Relaxed point defects in SiAs2Se4 (Cm)

Each is one defect in a periodic cell, named by the atoms that it adds and removes. Nearby atoms may have rearranged, and its site needn't be the most stable one. Unless it was free, the lattice is the bulk crystal's, which may come from another functional.

Se in place of one As atom (As15Se33Si8, charge -4, atomic moments summing to 0.6 μB), loosely relaxed in r2SCAN+rVV10:
56
Lattice="6.6592 -7.5556 0.0216 6.6592 7.5556 0.0216 -2.1681 0 12.4213" pbc="T T T"
Si 6.577 -0.054 0.026
Si 6.665 -3.733 0.108
Si 3.418 1.756 0.052
Si 10.076 2.077 0.074
Si 6.665 3.841 0.08
Se 7.916 -1.901 1.345
Se 4.471 3.716 1.4
Se 7.714 5.666 1.383
Se 7.85 -5.768 1.456
Se 4.598 -3.722 1.487
Se 4.587 0.003 1.476
Se 11.123 0.038 1.457
Se 7.876 2 1.453
As 5.546 2.054 3.297
As 8.634 4.32 3.302
As 5.597 -5.775 3.408
As 5.295 5.775 3.411
As 8.982 -4.061 3.468
As 8.922 0.481 3.46
As 6.347 -1.806 3.955
Se 2.58 -1.089 4.267
Se 9.828 -1.916 4.732
Se -0.197 -0.108 4.686
Se 6.643 3.924 4.742
Se 3.58 1.872 4.756
Se 10.101 2.05 4.81
Se 6.998 -4.281 4.923
Se 6.9 0.433 4.896
Se 4.452 -2.091 5.301
Se 4.514 3.784 7.55
Se 1.26 -1.981 7.574
Se 7.831 -1.87 7.641
Se 11.181 -0.067 7.582
Se 4.615 0.126 7.629
Se 1.241 1.72 7.638
Se 4.688 -3.959 7.681
Se 7.937 1.945 7.675
As 5.613 -5.807 8.973
As 2.136 -3.725 9.043
As 5.451 1.951 9
As 5.461 5.662 9.022
As 5.711 -1.911 9.055
As 2.206 0.019 9.181
As 8.827 0.062 9.192
As 2.181 3.792 9.179
Se 6.776 -3.785 10.789
Se 0.171 -0.095 10.82
Se 6.777 0.001 10.802
Se 3.372 1.88 10.779
Se 3.436 5.618 10.763
Se 3.451 -5.721 10.869
Se 3.47 -1.896 10.919
Se 6.834 3.823 10.884
Si 1.319 -1.903 12.26
Si 7.688 -1.888 12.27
Si 11.011 0.157 12.461

Se in place of one As atom (As15Se33Si8, charge -6, atomic moments summing to 0.5 μB), loosely relaxed in r2SCAN+rVV10:
56
Lattice="6.6592 -7.5556 0.0216 6.6592 7.5556 0.0216 -2.1681 0 12.4213" pbc="T T T"
Si 6.725 3.861 0.045
Si 6.691 7.436 0.028
Si 3.464 1.754 0.059
Si 10.066 1.99 0.111
Se 7.853 -1.915 1.298
Se 4.477 3.758 1.347
Se 7.745 5.655 1.334
Se 11.091 -0.026 1.382
Se 1.264 1.683 1.416
Se 7.95 2.084 1.418
Se 4.593 -3.785 1.481
Se 4.583 -0.001 1.472
As 5.623 -5.887 3.269
As 8.952 -4.189 3.269
As 5.664 2.127 3.348
As 8.946 0.354 3.37
As 5.265 5.654 3.505
As 2.4 -3.06 4.105
As 6.56 -1.898 4.152
Se 2.258 -0.691 4.396
Se 9.579 -1.858 4.655
Se 3.665 2.007 4.744
Se 6.977 -4.386 4.783
Se -0.247 -0.217 4.814
Se 10.249 1.87 4.75
Se 6.591 4.02 4.803
Se 6.96 0.576 4.864
Se 4.489 -1.918 5.208
Se 4.655 -3.928 7.576
Se 1.156 -1.908 7.612
Se 7.805 -1.919 7.638
Se 11.159 -0.035 7.599
Se 4.639 0.139 7.581
Se 1.272 1.76 7.63
Se 4.515 3.813 7.578
Se 7.913 1.989 7.667
As 5.432 -5.735 8.999
As 5.468 1.936 8.98
As 5.553 5.663 9.017
As 2.131 -3.809 9.113
As 5.716 -1.925 9.05
As 2.183 0.055 9.113
As 2.152 3.752 9.149
As 8.842 0.018 9.242
Se 3.379 -5.688 10.764
Se 6.749 -3.792 10.759
Se 0.149 -0.053 10.825
Se 6.759 -0.009 10.778
Se 3.363 1.879 10.775
Se 6.814 3.821 10.834
Se 3.414 5.667 10.769
Se 3.444 -1.905 10.918
Si 1.207 -1.875 12.293
Si 7.673 -1.908 12.264
Si 4.397 -3.719 12.436
Si 4.385 -0.093 12.412

As in place of one Si atom (As33Se64Si15, charge +1), relaxed in r2SCAN+rVV10:
112
Lattice="0 15.1113 0 -8.8272 0 12.3997 4.4911 7.5556 12.4429" pbc="T T T"
As -0.904 1.87 3.438
As -0.855 5.652 3.362
As -0.86 9.426 3.36
As -0.905 13.193 3.44
Se -3.302 5.622 4.82
Se 0.017 7.506 4.83
Se -3.3 9.386 4.822
Se -0.008 11.292 4.85
Se -3.309 13.161 4.849
Se -3.315 1.84 4.856
Se -0.009 3.713 4.86
Se 0.001 15.055 4.873
Se -2.227 3.78 7.59
Se 1.104 5.676 7.582
Se -2.209 7.56 7.588
Se 1.112 9.436 7.596
Se -2.22 11.338 7.598
Se 1.123 13.21 7.587
Se -2.215 15.115 7.584
Se 1.128 17.045 7.597
As -4.257 3.874 9.031
As -4.234 7.65 9.046
As 2.394 7.638 9.038
As -4.245 11.427 9.038
As 2.378 11.472 8.997
As -4.214 15.207 9.042
As 2.369 18.946 8.987
As -0.926 5.777 9.068
As -0.918 9.54 9.068
As -0.912 13.306 9.081
As 2.476 15.224 9.121
As -0.925 17.13 9.078
Se -6.641 3.764 10.854
Se -3.299 5.646 10.875
Se -6.623 7.542 10.851
Se 0.016 7.54 10.878
Se -3.296 9.43 10.876
Se 3.344 9.443 10.897
Se -6.628 11.31 10.865
Se 0.015 11.327 10.87
Se -3.292 13.208 10.864
Se 3.359 13.209 10.88
Se -6.576 15.088 10.853
Se 0.024 15.092 10.886
Se -3.302 16.974 10.86
Se 3.367 16.983 10.883
Se 0.012 18.869 10.871
Se 3.348 20.744 10.898
Si -8.661 3.827 12.381
Si -5.318 5.699 12.426
Si -8.668 7.583 12.426
Si -2.017 7.585 12.414
Si -5.32 9.474 12.425
Si 1.361 9.465 12.445
Si -8.644 11.363 12.395
Si -2.004 11.376 12.413
Si -5.338 13.259 12.428
Si 1.328 13.253 12.438
Si -1.989 15.142 12.405
As -8.604 15.152 12.408
Si -5.346 17.022 12.414
Si 1.329 17.03 12.44
Si -2.006 18.917 12.423
Si 1.363 20.832 12.434
Se -7.72 5.643 13.94
Se -7.717 9.404 13.941
Se -7.689 1.897 13.969
Se -4.39 3.746 13.971
Se -1.061 5.623 13.969
Se -4.388 7.521 13.958
Se 2.237 7.531 13.958
Se -1.064 9.421 13.972
Se -4.378 11.293 13.974
Se 2.27 11.304 13.976
Se -7.689 13.148 13.958
Se -1.052 13.189 13.966
Se -4.401 15.078 13.961
Se 2.28 15.078 13.975
Se -1.053 16.968 13.967
Se 2.266 18.853 13.974
As -2.984 9.453 15.745
As -6.34 3.775 15.808
As -2.99 5.617 15.756
As -6.355 7.536 15.794
As -6.325 11.286 15.816
As 0.297 11.342 15.777
As -3.013 13.209 15.799
As -6.352 15.09 15.766
As 0.301 15.092 15.813
As -3.015 16.974 15.799
As 0.299 18.842 15.779
As 0.228 7.535 15.889
Se -2.128 11.288 17.247
Se -5.469 16.949 17.247
Se -5.464 5.623 17.27
Se -2.089 7.494 17.257
Se -5.471 9.383 17.269
Se -5.463 13.164 17.253
Se -2.144 15.061 17.271
Se -2.137 18.825 17.257
Se -4.392 7.547 19.993
Se -1.066 9.467 20.011
Se -4.39 11.336 19.978
Se -1.04 13.232 20.026
Se -4.366 15.127 20.036
Se -1.036 16.993 20.031
Se -4.39 18.893 19.984
Se -1.074 20.754 19.999
As -3.099 9.575 21.443
As -3.111 20.832 21.412
As -3.058 13.339 21.497
As -3.043 17.08 21.512
